Relaxed structures from a DFT study of one Sb atom on free-standing monolayer 1H-MoSe2 with O in place of one Se of the upper face

They can include metastable forms and reference structures, such as a clean host or a free molecule. Learned potentials proposed many of the starting structures, and made any amorphous part.

A slab (Mo27OSbSe53, net moment 1 μB), relaxed in r2SCAN+rVV10:
82
Lattice="14.8664 8.5831 0 -14.8664 8.5831 0 0 0 17" pbc="T T F"
Se -14.855 8.584 5.499
Se -4.963 2.874 5.749
Se -1.657 2.854 5.715
Se 1.664 2.852 5.723
Se -11.562 8.595 5.72
Se 11.569 8.597 5.747
Se -4.97 14.291 5.738
Se -1.627 14.293 5.706
Se 1.638 14.303 5.724
Se -9.908 5.72 5.753
Se -6.608 5.727 5.778
Se -3.303 5.711 5.779
Se 0.002 5.727 5.755
Se 3.306 5.717 5.772
Se 6.608 5.723 5.78
Se -8.262 8.585 5.774
Se -4.954 8.579 5.785
Se -1.654 8.578 5.779
Se 1.653 8.58 5.779
Se 4.95 8.582 5.782
Se 8.249 8.583 5.762
Se -9.903 11.447 5.762
Se -6.606 11.438 5.778
Se -3.298 11.442 5.773
Se 0.001 11.433 5.761
Se 3.297 11.445 5.772
Se 6.604 11.443 5.778
Mo -1.514 0.915 7.313
Mo -13.31 9.474 7.31
Mo -0.005 15.381 7.308
Mo -6.602 3.816 7.429
Mo -3.294 3.777 7.416
Mo 0 3.792 7.38
Mo 3.298 3.791 7.413
Mo -11.583 6.689 7.381
Mo -8.272 6.677 7.428
Mo -4.954 6.668 7.439
Mo -1.646 6.662 7.43
Mo 1.651 6.663 7.428
Mo 4.952 6.671 7.437
Mo 8.278 6.679 7.424
Mo -9.935 9.541 7.413
Mo -6.612 9.534 7.438
Mo -3.299 9.538 7.438
Mo -0.001 9.536 7.433
Mo 3.298 9.542 7.437
Mo 6.607 9.533 7.434
Mo 9.9 9.565 7.401
Mo -8.259 12.394 7.433
Mo -4.95 12.405 7.424
Mo -1.632 12.419 7.41
Mo 1.635 12.416 7.412
Mo 4.945 12.407 7.426
Mo -3.283 15.226 7.358
O 0.012 0.005 8.332
Se -1.6 2.768 9.04
Se 1.613 2.768 9.027
Se -11.661 8.591 9.03
Se 11.648 8.592 8.983
Se -1.6 14.388 9.029
Se 1.588 14.39 9.026
Se 4.941 2.851 9.081
Se -6.617 5.722 9.091
Se -3.292 5.686 9.084
Se 0.003 5.68 9.071
Se 3.295 5.693 9.084
Se 6.621 5.724 9.086
Se -8.289 8.586 9.084
Se -4.954 8.58 9.095
Se -1.649 8.573 9.091
Se 1.648 8.574 9.09
Se 4.951 8.583 9.094
Se 8.28 8.591 9.083
Se -6.6 11.449 9.089
Se 9.924 11.433 9.087
Se -3.284 11.467 9.081
Se -0.001 11.462 9.08
Se 3.284 11.469 9.083
Se 6.601 11.45 9.085
Se -4.912 14.323 9.069
Se 4.918 14.325 9.07
Sb 11.544 8.646 11.501

A slab (Mo27OSbSe53, net moment 1 μB), relaxed in r2SCAN+rVV10:
82
Lattice="14.8664 8.5831 0 -14.8664 8.5831 0 0 0 17" pbc="T T F"
Se -0.001 0.023 5.625
Se -1.662 2.875 5.843
Se 1.66 2.875 5.844
Se -11.567 8.618 5.844
Se 11.565 8.618 5.844
Se -1.641 14.324 5.844
Se 1.639 14.324 5.844
Se -4.964 2.888 5.885
Se 4.961 2.888 5.885
Se -9.91 5.743 5.88
Se -6.609 5.748 5.903
Se -3.306 5.74 5.897
Se -0.001 5.748 5.88
Se 3.304 5.74 5.897
Se 6.607 5.748 5.903
Se 9.907 5.743 5.88
Se -8.263 8.61 5.897
Se -4.957 8.606 5.909
Se -1.655 8.604 5.903
Se 1.653 8.604 5.903
Se 4.954 8.606 5.909
Se 8.261 8.61 5.897
Se -6.605 11.466 5.903
Se -3.3 11.468 5.897
Se -0.001 11.459 5.885
Se 3.298 11.468 5.897
Se 6.603 11.466 5.903
Mo -1.551 0.917 7.429
Mo 1.548 0.917 7.429
Mo -0.001 15.4 7.429
Mo -3.296 3.813 7.534
Mo -0.001 3.81 7.506
Mo 3.294 3.813 7.534
Mo -11.587 6.712 7.507
Mo 11.585 6.712 7.507
Mo -9.938 9.565 7.534
Mo 9.936 9.565 7.534
Mo -1.636 12.44 7.534
Mo 1.633 12.44 7.534
Mo -6.608 3.837 7.556
Mo 6.605 3.837 7.556
Mo -8.273 6.702 7.552
Mo -4.954 6.693 7.562
Mo -1.65 6.686 7.552
Mo 1.647 6.686 7.552
Mo 4.952 6.693 7.562
Mo 8.27 6.702 7.552
Mo -6.615 9.56 7.562
Mo -3.301 9.565 7.562
Mo -0.001 9.561 7.556
Mo 3.299 9.564 7.562
Mo 6.612 9.56 7.562
Mo -4.947 12.43 7.552
Mo 4.945 12.43 7.552
O -0.001 0.023 8.459
Se -1.609 2.786 9.154
Se 1.607 2.786 9.154
Se -4.94 2.874 9.203
Se 4.938 2.874 9.203
Se -6.617 5.746 9.214
Se -3.293 5.715 9.207
Se -0.001 5.702 9.194
Se 3.291 5.715 9.207
Se 6.615 5.746 9.214
Se -9.949 5.766 9.194
Se 9.947 5.767 9.194
Se -11.671 8.617 9.153
Se -8.292 8.611 9.207
Se -4.957 8.606 9.218
Se -1.65 8.598 9.214
Se 1.648 8.597 9.214
Se 4.954 8.606 9.218
Se 8.29 8.611 9.207
Se 11.668 8.617 9.154
Se -6.603 11.474 9.214
Se -3.284 11.492 9.207
Se -0.001 11.486 9.203
Se 3.282 11.492 9.207
Se 6.6 11.474 9.214
Se -1.59 14.415 9.154
Se 1.588 14.415 9.154
Sb -0.001 0.028 11.375

A slab (Mo27OSbSe53, net moment 1 μB), relaxed in r2SCAN+rVV10:
82
Lattice="14.8664 8.5831 0 -14.8664 8.5831 0 0 0 17" pbc="T T F"
Sb 0.038 0.028 5.469
Se 14.856 8.582 7.968
Se -1.671 2.844 8.164
Se -4.967 2.866 8.204
Se 1.666 2.855 8.157
Se 4.963 2.866 8.201
Se -6.611 5.724 8.216
Se -3.309 5.716 8.212
Se -0.004 5.718 8.195
Se 3.305 5.72 8.208
Se 6.609 5.726 8.215
Se 9.913 5.725 8.196
Se -11.561 8.597 8.154
Se -8.261 8.587 8.208
Se -4.957 8.582 8.223
Se -1.655 8.579 8.216
Se 1.651 8.579 8.215
Se 4.954 8.583 8.222
Se 8.261 8.588 8.212
Se 11.567 8.608 8.169
Se -6.604 11.445 8.215
Se -3.3 11.443 8.21
Se -0.001 11.433 8.202
Se 3.297 11.443 8.21
Se 6.602 11.444 8.217
Se -1.634 14.295 8.165
Se 1.634 14.297 8.157
Se 4.952 14.305 8.194
Mo -1.58 0.919 9.783
Mo -0.005 3.78 9.822
Mo 3.294 3.796 9.85
Mo 11.59 6.694 9.825
Mo -13.289 9.488 9.751
Mo -9.934 9.537 9.85
Mo 0.011 15.342 9.768
Mo 3.272 15.274 9.82
Mo -6.612 3.816 9.872
Mo -3.298 3.794 9.855
Mo 6.608 3.815 9.869
Mo -8.273 6.681 9.865
Mo -4.957 6.67 9.876
Mo -1.652 6.662 9.866
Mo 1.649 6.662 9.864
Mo 4.953 6.67 9.874
Mo 8.27 6.681 9.866
Mo -6.615 9.539 9.874
Mo -3.301 9.54 9.875
Mo -0.001 9.534 9.871
Mo 3.297 9.539 9.875
Mo 6.611 9.538 9.876
Mo 9.929 9.542 9.856
Mo -4.946 12.406 9.865
Mo -1.64 12.412 9.853
Mo 1.638 12.416 9.852
Mo 4.943 12.405 9.865
O 0.001 0 10.724
Se -1.618 2.784 11.487
Se 1.613 2.773 11.47
Se -4.946 2.854 11.521
Se 4.939 2.852 11.515
Se -9.952 5.745 11.505
Se -6.62 5.726 11.529
Se -3.297 5.697 11.524
Se -0.001 5.677 11.506
Se 3.292 5.694 11.521
Se 6.615 5.724 11.527
Se 9.948 5.744 11.507
Se -11.659 8.593 11.473
Se -8.289 8.588 11.521
Se -4.958 8.583 11.531
Se -1.651 8.572 11.528
Se 1.647 8.571 11.527
Se 4.953 8.582 11.531
Se 8.283 8.587 11.524
Se 11.646 8.591 11.485
Se -6.602 11.452 11.527
Se -3.288 11.465 11.523
Se -0.001 11.458 11.518
Se 3.284 11.464 11.522
Se 6.597 11.451 11.529
Se -1.6 14.377 11.477
Se 1.598 14.377 11.481

A slab (Mo27OSbSe53, net moment 1 μB), relaxed in r2SCAN+rVV10:
82
Lattice="14.8664 8.5831 0 -14.8664 8.5831 0 0 0 17" pbc="T T F"
Sb -1.974 16.017 5.286
Se -14.85 8.581 8.116
Se -1.65 2.846 8.339
Se 1.673 2.844 8.343
Se -11.557 8.592 8.343
Se 11.573 8.594 8.342
Se -1.627 14.291 8.342
Se 1.649 14.297 8.338
Se -4.953 2.859 8.383
Se -9.897 5.715 8.374
Se -6.598 5.719 8.399
Se -3.295 5.711 8.393
Se 0.011 5.721 8.374
Se 3.315 5.711 8.393
Se 6.618 5.719 8.397
Se -8.253 8.581 8.393
Se -4.945 8.576 8.405
Se -1.644 8.575 8.399
Se 1.664 8.576 8.399
Se 4.965 8.578 8.405
Se 8.272 8.583 8.393
Se -9.894 11.442 8.382
Se -6.594 11.437 8.397
Se -3.288 11.437 8.393
Se 0.01 11.43 8.382
Se 3.308 11.44 8.393
Se 6.615 11.438 8.399
Se -4.949 14.298 8.369
Mo -1.535 0.886 9.925
Mo -13.309 9.471 9.936
Mo 0.01 15.376 9.925
Mo -3.285 3.783 10.032
Mo 0.011 3.784 10
Mo 3.306 3.785 10.033
Mo -11.574 6.683 10
Mo -8.261 6.673 10.048
Mo -1.638 6.657 10.047
Mo 1.659 6.658 10.048
Mo 8.282 6.674 10.045
Mo -9.926 9.536 10.033
Mo 9.943 9.538 10.037
Mo -4.935 12.401 10.045
Mo -1.625 12.408 10.037
Mo 1.644 12.413 10.031
Mo 4.957 12.401 10.047
Mo -3.271 15.266 9.995
Mo -6.596 3.809 10.054
Mo -4.943 6.664 10.058
Mo 4.963 6.665 10.057
Mo -6.603 9.532 10.057
Mo -3.29 9.535 10.058
Mo 0.011 9.532 10.053
Mo 3.31 9.536 10.058
Mo 6.622 9.532 10.058
Mo -8.25 12.392 10.051
O -14.857 8.577 10.95
Se -1.598 2.759 11.645
Se 1.619 2.764 11.649
Se -11.653 8.586 11.649
Se 11.677 8.586 11.645
Se -1.582 14.385 11.645
Se 1.601 14.386 11.645
Se -4.929 2.847 11.702
Se -9.938 5.738 11.689
Se -6.606 5.718 11.71
Se -3.282 5.686 11.702
Se 0.01 5.673 11.689
Se 3.303 5.688 11.703
Se 6.628 5.718 11.708
Se -8.279 8.582 11.703
Se -4.946 8.577 11.714
Se -1.639 8.568 11.71
Se 1.659 8.569 11.71
Se 4.965 8.577 11.714
Se 8.298 8.581 11.704
Se -9.916 11.43 11.7
Se -6.59 11.446 11.708
Se 6.611 11.446 11.71
Se -3.276 11.462 11.704
Se 0.012 11.457 11.702
Se 3.293 11.464 11.702
Se -4.906 14.322 11.685

A slab (Mo27OSbSe53, net moment 1 μB), relaxed in r2SCAN+rVV10:
82
Lattice="14.8664 8.5831 0 -14.8664 8.5831 0 0 0 17" pbc="T T F"
Sb -0.006 2.269 5.289
Se -0.001 17.153 8.112
Se -1.667 2.848 8.338
Se 1.665 2.848 8.338
Se -11.568 8.59 8.335
Se 11.566 8.59 8.335
Se -1.637 14.297 8.34
Se 1.635 14.297 8.34
Se -6.609 5.72 8.396
Se -3.309 5.713 8.389
Se -0.001 5.722 8.365
Se 3.307 5.713 8.389
Se 6.607 5.72 8.396
Se -8.264 8.582 8.389
Se -4.957 8.579 8.401
Se -1.655 8.577 8.394
Se 1.653 8.577 8.394
Se 4.955 8.579 8.401
Se 8.262 8.582 8.389
Se -9.905 11.444 8.379
Se -6.606 11.439 8.395
Se -3.299 11.441 8.39
Se -0.001 11.432 8.379
Se 3.297 11.441 8.39
Se 6.604 11.439 8.395
Se 9.903 11.444 8.379
Se -4.96 14.298 8.37
Se 4.958 14.298 8.37
Mo -13.322 9.471 9.921
Mo 13.32 9.471 9.921
Mo -0.001 15.375 9.932
Mo -3.3 3.788 10.034
Mo -0.001 3.784 9.992
Mo 3.298 3.788 10.033
Mo -8.273 6.674 10.044
Mo -1.65 6.658 10.042
Mo 1.648 6.658 10.042
Mo 8.271 6.674 10.044
Mo -9.939 9.537 10.028
Mo -0.001 9.533 10.048
Mo 9.937 9.537 10.028
Mo -8.261 12.393 10.05
Mo -4.947 12.402 10.044
Mo -1.636 12.412 10.03
Mo 1.634 12.412 10.03
Mo 4.946 12.402 10.044
Mo 8.258 12.393 10.05
Mo -3.282 15.266 9.996
Mo 3.28 15.266 9.996
Mo -4.955 6.666 10.055
Mo 4.953 6.666 10.055
Mo -6.615 9.533 10.054
Mo -3.302 9.537 10.054
Mo 3.299 9.537 10.054
Mo 6.613 9.533 10.054
O -0.001 17.162 10.947
Se -1.608 2.762 11.641
Se 1.606 2.762 11.641
Se -11.669 8.589 11.641
Se 11.667 8.589 11.641
Se -1.595 14.384 11.646
Se 1.593 14.384 11.646
Se -6.618 5.719 11.706
Se -3.293 5.691 11.701
Se -0.001 5.673 11.682
Se 3.291 5.69 11.701
Se 6.616 5.719 11.706
Se -8.293 8.583 11.699
Se -4.957 8.579 11.711
Se -1.65 8.569 11.705
Se 1.648 8.569 11.705
Se 4.955 8.579 11.711
Se 8.291 8.583 11.699
Se -9.927 11.429 11.698
Se -6.602 11.446 11.706
Se 6.6 11.446 11.707
Se 9.925 11.429 11.699
Se -3.285 11.463 11.7
Se -0.001 11.457 11.697
Se 3.283 11.463 11.7
Se -4.919 14.322 11.685
Se 4.917 14.322 11.685

A slab (Mo27OSbSe53, net moment 1 μB), relaxed in r2SCAN+rVV10:
82
Lattice="14.8664 8.5831 0 -14.8664 8.5831 0 0 0 17" pbc="T T F"
Se 0.063 0.251 6.518
Se -2.117 14.009 6.47
Se 1.67 3.191 6.622
Se -1.667 2.963 6.744
Se 5.146 14.184 6.75
Se 4.916 2.863 6.808
Se 9.733 5.645 6.829
Se -6.563 5.667 6.845
Se -3.318 5.734 6.83
Se 6.539 5.714 6.844
Se 3.302 5.836 6.817
Se -0.033 5.867 6.786
Se -8.303 8.542 6.832
Se -5.028 8.533 6.839
Se -11.641 8.559 6.804
Se -1.704 8.612 6.833
Se 1.638 8.651 6.848
Se -3.451 11.334 6.848
Se -6.706 11.388 6.836
Se 3.346 11.426 6.848
Se 9.937 11.396 6.846
Se 1.855 14.215 6.776
Se 11.631 8.537 6.868
Se 4.97 8.606 6.858
Se 8.282 8.552 6.86
Se 6.665 11.38 6.857
Se -0.038 11.459 6.861
Mo 1.58 1.425 8.297
Mo 1.322 16.148 8.321
Mo -1.503 1.093 8.376
Mo 3.275 3.906 8.445
Mo 0.004 3.952 8.407
Mo -3.282 3.823 8.476
Mo 6.529 3.793 8.496
Mo -8.218 6.62 8.5
Mo -4.961 6.645 8.507
Mo 8.172 6.645 8.516
Mo -1.68 6.716 8.485
Mo 1.628 6.742 8.481
Mo 4.93 6.708 8.51
Mo -9.962 9.537 8.458
Mo -6.68 9.489 8.503
Mo -3.395 9.465 8.509
Mo 6.642 9.505 8.526
Mo 9.959 9.496 8.503
Mo -0.052 9.556 8.503
Mo 3.317 9.555 8.517
Mo -5.088 12.327 8.509
Mo -1.822 12.3 8.503
Mo 1.672 12.338 8.496
Mo 5.033 12.36 8.512
Mo 8.301 12.353 8.513
Sb -0.849 14.828 8.496
Mo -3.479 15.094 8.492
Mo 3.617 15.057 8.462
O 0.157 0.381 9.36
Se -11.762 8.577 9.99
Se 4.865 2.843 10.126
Se -1.583 2.89 10.109
Se 1.606 3.039 10.143
Se -0.025 5.79 10.129
Se 3.27 5.775 10.146
Se -8.347 8.557 10.143
Se 11.745 8.553 10.054
Se -0.034 11.461 10.142
Se 1.774 14.321 10.111
Se 9.753 5.649 10.185
Se -6.569 5.676 10.172
Se -3.293 5.708 10.154
Se 6.531 5.696 10.174
Se -5.032 8.532 10.176
Se -1.697 8.589 10.166
Se 1.625 8.621 10.156
Se 4.961 8.593 10.183
Se 8.306 8.552 10.176
Se -3.446 11.335 10.168
Se -6.721 11.388 10.172
Se 3.329 11.449 10.175
Se 6.665 11.394 10.184
Se 9.975 11.399 10.153
Se 5.103 14.218 10.238
Se -2.1 14.008 10.53

A slab (Mo27OSbSe53, net moment 1 μB), relaxed in r2SCAN+rVV10:
82
Lattice="14.8664 8.5831 0 -14.8664 8.5831 0 0 0 17" pbc="T T F"
Se -4.934 2.872 6.427
Se 1.675 2.901 6.426
Se 4.98 2.876 6.365
Se -9.935 5.739 6.441
Se -6.596 5.717 6.412
Se -3.278 5.683 6.434
Se 0.002 5.694 6.441
Se 6.607 5.745 6.36
Se 9.904 5.719 6.365
Se 3.309 5.764 6.378
Se -11.517 8.583 6.426
Se -8.22 8.568 6.378
Se -4.925 8.552 6.389
Se -1.629 8.564 6.411
Se 1.652 8.596 6.412
Se 4.943 8.626 6.389
Se 8.249 8.607 6.38
Se 11.568 8.594 6.424
Se -6.588 11.434 6.36
Se -3.288 11.425 6.381
Se 0.019 11.458 6.428
Se 3.282 11.487 6.434
Se 6.602 11.475 6.411
Se -1.64 14.305 6.424
Se -1.63 2.79 6.49
Se 1.601 14.361 6.491
Se 0.081 0.048 6.579
Mo 6.633 3.83 8.014
Mo 3.355 3.871 8.037
Mo 4.965 6.708 8.032
Mo 8.252 6.684 8.023
Mo -6.575 9.53 8.032
Mo -3.292 9.523 8.05
Mo -9.837 9.554 8.036
Mo 6.6 9.555 8.05
Mo -4.952 12.389 8.023
Mo 1.828 1.055 8.13
Mo -6.602 3.819 8.074
Mo -3.282 3.789 8.11
Mo 0.023 3.8 8.126
Mo -11.564 6.704 8.126
Mo -8.244 6.683 8.068
Mo -4.938 6.661 8.07
Mo -1.643 6.668 8.086
Mo 1.665 6.686 8.068
Mo 11.526 6.655 8.052
Mo 0.006 9.54 8.075
Mo 9.881 9.535 8.065
Mo 3.298 9.56 8.07
Mo -1.669 12.374 8.066
Mo 1.64 12.43 8.111
Mo 4.952 12.411 8.086
Mo 13.17 9.441 8.151
Mo -0.107 15.27 8.152
O 14.175 8.186 9.489
Se 5.013 2.895 9.686
Se -9.888 5.727 9.747
Se -6.597 5.725 9.729
Se -3.293 5.713 9.747
Se 0.015 5.74 9.746
Se 6.615 5.732 9.679
Se 9.875 5.702 9.692
Se 3.343 5.763 9.71
Se 11.452 8.539 9.744
Se -8.204 8.598 9.709
Se -4.94 8.58 9.709
Se -1.65 8.587 9.728
Se 1.659 8.591 9.73
Se 4.96 8.599 9.71
Se 8.229 8.574 9.705
Se -6.595 11.447 9.679
Se -3.328 11.424 9.705
Se -0.015 11.443 9.741
Se 6.611 11.445 9.728
Se 9.902 11.433 9.741
Se 3.3 11.459 9.748
Se -1.747 14.233 9.745
Se -1.619 2.792 9.789
Se 1.747 2.982 9.767
Se -11.409 8.606 9.767
Se 1.608 14.37 9.789
Sb -14.151 8.994 10.64

A slab (Mo27OSbSe53, net moment 1 μB), relaxed in r2SCAN+rVV10:
82
Lattice="14.8664 8.5831 0 -14.8664 8.5831 0 0 0 17" pbc="T T F"
Se -0.295 16.919 6.575
Se 11.34 8.488 6.825
Se 1.722 3.17 6.941
Se 3.308 5.987 6.928
Se -8.064 8.449 6.923
Se -1.796 14.177 6.873
Se 1.638 14.287 6.942
Se -1.676 2.836 6.962
Se -6.54 5.65 7
Se -3.279 5.691 7
Se 6.542 5.697 7.003
Se -0.002 5.849 6.957
Se -11.392 8.497 7.003
Se -4.911 8.531 7.005
Se -1.663 8.602 6.991
Se 8.176 8.552 6.977
Se 1.628 8.691 6.995
Se 4.944 8.667 7.002
Se -6.665 11.391 7.002
Se -3.374 11.391 6.968
Se 6.619 11.441 6.988
Se 9.906 11.402 6.978
Se -0.039 11.458 6.974
Se 3.3 11.484 6.999
Se -5.073 14.229 6.952
Se 5.018 14.267 6.99
Se -9.996 11.375 7.089
Sb 0.62 1.041 8.544
Mo 12.945 9.308 8.491
Mo -0.17 15.145 8.488
Mo -3.305 3.759 8.635
Mo -0.032 4 8.628
Mo 8.194 6.646 8.638
Mo 11.461 6.625 8.559
Mo 9.853 9.469 8.616
Mo -5.012 12.345 8.638
Mo -1.74 12.371 8.613
Mo 1.609 12.432 8.628
Mo 3.328 15.151 8.634
Mo 3.3 4.263 8.677
Mo -8.161 6.61 8.667
Mo -4.914 6.624 8.667
Mo -1.647 6.706 8.655
Mo 1.646 6.812 8.664
Mo 4.948 6.775 8.67
Mo -9.567 9.266 8.676
Mo -6.555 9.475 8.671
Mo -3.304 9.524 8.658
Mo -0.034 9.586 8.652
Mo 3.284 9.605 8.666
Mo 6.597 9.563 8.659
Mo -11.826 10.334 8.68
Mo 8.284 12.342 8.656
Mo -8.283 12.377 8.67
Mo 4.987 12.392 8.657
O -0.386 16.841 9.64
Se -1.64 2.711 10.22
Se -1.737 14.29 10.237
Se 1.538 14.383 10.226
Se -6.538 5.637 10.331
Se -3.264 5.659 10.309
Se 6.573 5.712 10.318
Se -0.011 5.819 10.342
Se -11.418 8.473 10.316
Se -4.898 8.535 10.329
Se 11.474 8.48 10.288
Se -1.658 8.605 10.322
Se 8.224 8.552 10.303
Se 1.616 8.699 10.33
Se 4.951 8.675 10.331
Se -9.991 11.384 10.269
Se -6.636 11.412 10.32
Se -3.347 11.433 10.307
Se 6.623 11.442 10.331
Se 9.933 11.37 10.295
Se -0.052 11.499 10.289
Se 3.273 11.514 10.307
Se -5.004 14.268 10.271
Se 4.99 14.271 10.316
Se 1.693 3.171 10.359
Se 3.305 5.994 10.415
Se -8.061 8.444 10.425

A slab (Mo27OSbSe53, net moment 1 μB), relaxed in r2SCAN+rVV10:
82
Lattice="14.8664 8.5831 0 -14.8664 8.5831 0 0 0 17" pbc="T T F"
Se 11.523 8.009 6.241
Se -14.589 8.511 6.953
Se -1.69 3.071 7.113
Se -11.4 8.565 7.139
Se -1.524 14.3 7.098
Se 1.766 14.257 7.134
Se 1.719 2.866 7.224
Se -9.83 5.691 7.214
Se 6.561 5.718 7.248
Se 9.778 5.662 7.161
Se 0.021 5.764 7.248
Se -8.192 8.57 7.232
Se -1.64 8.597 7.243
Se 1.649 8.593 7.243
Se -9.88 11.44 7.229
Se -6.612 11.421 7.217
Se -3.3 11.448 7.2
Se 0.033 11.442 7.201
Se 3.339 11.426 7.231
Se 9.985 11.362 7.227
Se -6.56 5.688 7.267
Se 3.303 5.723 7.252
Se -3.3 5.779 7.253
Se -4.93 8.581 7.253
Se 4.909 8.571 7.265
Se 8.135 8.587 7.262
Se 6.622 11.408 7.288
Mo 11.751 9.585 7.948
Mo 11.541 6.685 8.613
Mo 0.138 15.264 8.729
Mo -11.493 6.678 8.83
Mo -13.028 9.43 8.79
Mo -1.628 12.448 8.813
Mo 3.345 3.803 8.897
Mo -3.295 3.926 8.931
Mo 0.063 3.884 8.908
Mo -8.218 6.671 8.895
Mo -4.931 6.689 8.931
Mo -1.636 6.704 8.92
Mo 1.66 6.696 8.912
Mo 4.923 6.668 8.925
Mo 8.205 6.686 8.892
Mo -9.85 9.519 8.883
Mo -6.577 9.543 8.901
Mo 3.276 9.541 8.915
Mo -3.281 9.566 8.892
Mo 0.005 9.563 8.89
Mo -8.247 12.379 8.891
Mo -4.966 12.393 8.856
Mo 1.691 12.414 8.856
Mo 4.969 12.395 8.903
Mo 8.28 12.376 8.942
Mo 6.507 9.504 8.968
Sb -0.83 1.239 9.094
Mo 9.515 9.562 9.071
O 0.306 16.985 9.943
Se 11.473 8.606 10.228
Se -1.618 14.467 10.343
Se 9.983 5.774 10.425
Se 1.722 2.775 10.526
Se -9.891 5.73 10.537
Se -11.495 8.541 10.536
Se -3.267 11.516 10.509
Se -0.004 11.515 10.505
Se 1.679 14.348 10.481
Se -4.972 2.919 10.639
Se -6.601 5.717 10.576
Se 3.293 5.698 10.576
Se 6.596 5.686 10.556
Se -3.286 5.787 10.619
Se 0.038 5.76 10.582
Se -8.216 8.578 10.557
Se -4.924 8.618 10.568
Se -1.638 8.63 10.563
Se 1.626 8.609 10.571
Se 4.86 8.561 10.608
Se -9.876 11.423 10.552
Se -6.576 11.459 10.55
Se 3.293 11.469 10.554
Se 6.588 11.451 10.588
Se 8.052 8.475 10.734
Se -1.616 3.084 10.759

A slab (Mo27OSbSe53, net moment 1 μB), relaxed in r2SCAN+rVV10:
82
Lattice="14.8664 8.5831 0 -14.8664 8.5831 0 0 0 17" pbc="T T F"
Sb 13.208 9.531 6.091
Se 0.482 16.876 6.718
Se -1.557 3.483 7.179
Se 11.087 8.183 7.154
Se -4.745 2.743 7.433
Se 1.712 2.857 7.401
Se -11.422 8.573 7.398
Se -1.618 14.231 7.391
Se 1.726 14.185 7.402
Se -9.844 5.682 7.465
Se -6.557 5.71 7.517
Se 0.072 5.937 7.495
Se -3.325 5.967 7.461
Se 8.044 8.481 7.455
Se -8.209 8.568 7.528
Se -9.877 11.438 7.516
Se 0.026 11.413 7.521
Se 3.343 11.406 7.528
Se 6.644 11.407 7.515
Se -5.098 14.137 7.488
Se 3.306 5.73 7.561
Se 6.545 5.669 7.566
Se -4.958 8.64 7.582
Se 1.677 8.627 7.579
Se 4.907 8.556 7.579
Se -1.638 8.666 7.572
Se -6.634 11.401 7.575
Se -3.31 11.433 7.563
Mo -2.624 1.517 8.52
Mo -13.256 9.407 8.905
Mo 0.068 15.34 8.902
Mo 0.103 3.953 9.029
Mo -3.353 15.097 9.019
Mo -6.534 3.772 9.13
Mo -3.24 4.086 9.063
Mo -11.535 6.659 9.061
Mo 9.718 9.346 9.057
Mo 3.308 3.763 9.151
Mo -8.238 6.648 9.162
Mo 4.935 6.648 9.241
Mo 8.204 6.634 9.188
Mo -4.952 6.719 9.212
Mo 1.676 6.722 9.23
Mo -1.645 6.75 9.196
Mo -9.889 9.522 9.152
Mo -6.621 9.526 9.242
Mo 6.577 9.51 9.207
Mo -3.292 9.568 9.245
Mo 0.023 9.57 9.236
Mo 3.31 9.553 9.242
Mo -8.279 12.36 9.23
Mo -4.986 12.355 9.226
Mo -1.605 12.416 9.153
Mo 1.68 12.382 9.155
Mo 4.99 12.391 9.162
O -14.836 8.571 9.617
Se 11.656 8.581 10.448
Se -1.609 2.789 10.456
Se 1.565 2.69 10.669
Se -11.678 8.575 10.691
Se 10.022 11.378 10.68
Se 1.595 14.407 10.688
Se -1.552 14.457 10.674
Se -9.931 5.732 10.79
Se -6.592 5.658 10.815
Se 0.011 5.71 10.83
Se -9.957 11.39 10.849
Se 6.671 11.459 10.813
Se -4.932 14.306 10.819
Se 3.28 5.646 10.867
Se 6.591 5.686 10.887
Se -3.289 5.778 10.882
Se -8.296 8.535 10.854
Se 8.226 8.541 10.874
Se -4.957 8.6 10.9
Se -1.63 8.62 10.895
Se 1.665 8.61 10.909
Se 4.947 8.573 10.897
Se -6.627 11.424 10.907
Se -3.255 11.504 10.868
Se 0.026 11.509 10.852
Se 3.331 11.498 10.856

A slab (Mo27OSbSe53, net moment 1 μB), relaxed in r2SCAN+rVV10:
82
Lattice="14.8664 8.5831 0 -14.8664 8.5831 0 0 0 17" pbc="T T F"
Se -0.002 0.032 6.149
Se -1.671 2.852 6.317
Se 1.678 2.906 6.254
Se 4.982 2.885 6.315
Se -9.897 5.718 6.342
Se 0.004 5.755 6.321
Se 3.316 5.763 6.33
Se -11.541 8.593 6.286
Se -8.245 8.589 6.336
Se -6.597 5.71 6.352
Se -3.297 5.716 6.352
Se 6.626 5.749 6.365
Se -4.949 8.585 6.358
Se -1.637 8.607 6.382
Se 1.648 8.628 6.386
Se 4.961 8.618 6.382
Se 8.29 8.597 6.403
Se 6.606 11.447 6.382
Se 9.92 11.419 6.38
Se -6.579 11.464 6.377
Se 3.265 11.477 6.415
Se 1.627 14.32 6.426
Se 11.591 8.524 6.458
Se -3.272 11.48 6.459
Se -0.042 11.488 6.476
Se -4.904 14.324 6.469
Se -1.59 14.341 6.658
Mo 1.613 0.985 7.862
Mo 0.012 3.819 7.944
Mo -1.53 0.965 7.967
Mo -6.597 3.817 8.028
Mo -3.286 3.805 8.012
Mo 3.311 3.829 7.958
Mo 6.605 3.825 8.008
Mo -11.528 6.698 7.99
Mo -8.252 6.681 8.001
Mo -4.952 6.666 8.009
Mo -1.642 6.671 8.007
Mo 1.656 6.684 8
Mo 4.954 6.69 8.014
Mo -6.613 9.537 8.013
Mo -3.315 9.506 8.042
Mo 6.619 9.549 8.047
Mo -9.916 9.56 7.968
Mo 4.957 12.42 8.037
Mo 8.243 6.69 8.057
Mo 0.001 9.541 8.076
Mo 9.943 9.543 8.068
Mo 3.307 9.554 8.052
Mo -4.973 12.391 8.092
Mo 1.632 12.416 8.109
Mo 0.109 15.53 8.069
Mo -1.675 12.362 8.217
Mo -3.315 15.237 8.22
O 0.101 0.221 8.96
Se -1.583 2.847 9.643
Se 1.645 2.833 9.587
Se 4.934 2.868 9.636
Se 0.014 5.694 9.64
Se 3.297 5.708 9.649
Se -11.625 8.643 9.6
Se -8.288 8.595 9.649
Se -4.933 2.882 9.695
Se -6.605 5.731 9.67
Se -3.29 5.711 9.665
Se 6.573 5.719 9.685
Se -9.893 5.757 9.675
Se -1.656 8.545 9.699
Se -4.984 8.551 9.679
Se 1.666 8.559 9.698
Se 4.962 8.584 9.694
Se 8.271 8.603 9.718
Se 11.694 8.652 9.734
Se -6.656 11.424 9.697
Se 3.327 11.457 9.723
Se 6.615 11.464 9.693
Se 1.732 14.371 9.725
Se 9.791 5.714 9.768
Se -3.389 11.322 9.759
Se 0.028 11.409 9.79
Se -2.194 13.921 10.271
Sb -0.489 15.678 10.851
